Relaxed crystal structures

Sc3TlB (Pm-3m), relaxed in r2SCAN+rVV10:
{"group": "Pm-3m", "cell": {"a": 4.66}, "sites": [["Sc", "3c", 0, 0.5, 0.5], ["Tl", "1a", 0, 0, 0], ["B", "1b", 0.5, 0.5, 0.5]]}

Sc3HgO (Pm-3m), relaxed in r2SCAN+rVV10:
{"group": "Pm-3m", "cell": {"a": 4.382}, "sites": [["Sc", "3c", 0, 0.5, 0.5], ["Hg", "1a", 0, 0, 0], ["O", "1b", 0.5, 0.5, 0.5]]}

Sc3CdO (Pm-3m), relaxed in r2SCAN+rVV10:
{"group": "Pm-3m", "cell": {"a": 4.411}, "sites": [["Sc", "3c", 0, 0.5, 0.5], ["Cd", "1a", 0, 0, 0], ["O", "1b", 0.5, 0.5, 0.5]]}

Y3ScO (Pm-3m), relaxed in r2SCAN+rVV10:
{"group": "Pm-3m", "cell": {"a": 4.878}, "sites": [["Y", "3c", 0, 0.5, 0.5], ["Sc", "1a", 0, 0, 0], ["O", "1b", 0.5, 0.5, 0.5]]}

Y3ScO (Pm-3m), no spin, relaxed in r2SCAN+rVV10:
{"group": "Pm-3m", "cell": {"a": 4.857}, "sites": [["Y", "3c", 0, 0.5, 0.5], ["Sc", "1a", 0, 0, 0], ["O", "1b", 0.5, 0.5, 0.5]]}

Sc3MgO (Pm-3m), relaxed in r2SCAN+rVV10:
{"group": "Pm-3m", "cell": {"a": 4.468}, "sites": [["Sc", "3c", 0, 0.5, 0.5], ["Mg", "1a", 0, 0, 0], ["O", "1b", 0.5, 0.5, 0.5]]}

Sc3AlO (Pm-3m), relaxed in r2SCAN+rVV10:
{"group": "Pm-3m", "cell": {"a": 4.361}, "sites": [["Sc", "3c", 0, 0.5, 0.5], ["Al", "1a", 0, 0, 0], ["O", "1b", 0.5, 0.5, 0.5]]}

ScZr3O (Pm-3m), relaxed in r2SCAN+rVV10:
{"group": "Pm-3m", "cell": {"a": 4.537}, "sites": [["Sc", "1a", 0, 0, 0], ["Zr", "3c", 0, 0.5, 0.5], ["O", "1b", 0.5, 0.5, 0.5]]}

ScZr3 (Pm-3m), relaxed in r2SCAN+rVV10:
{"group": "Pm-3m", "cell": {"a": 4.526}, "sites": [["Sc", "1a", 0, 0, 0], ["Zr", "3c", 0, 0.5, 0.5]]}

La3Sc (Pm-3m), relaxed in r2SCAN+rVV10:
{"group": "Pm-3m", "cell": {"a": 5.093}, "sites": [["La", "3c", 0, 0.5, 0.5], ["Sc", "1a", 0, 0, 0]]}
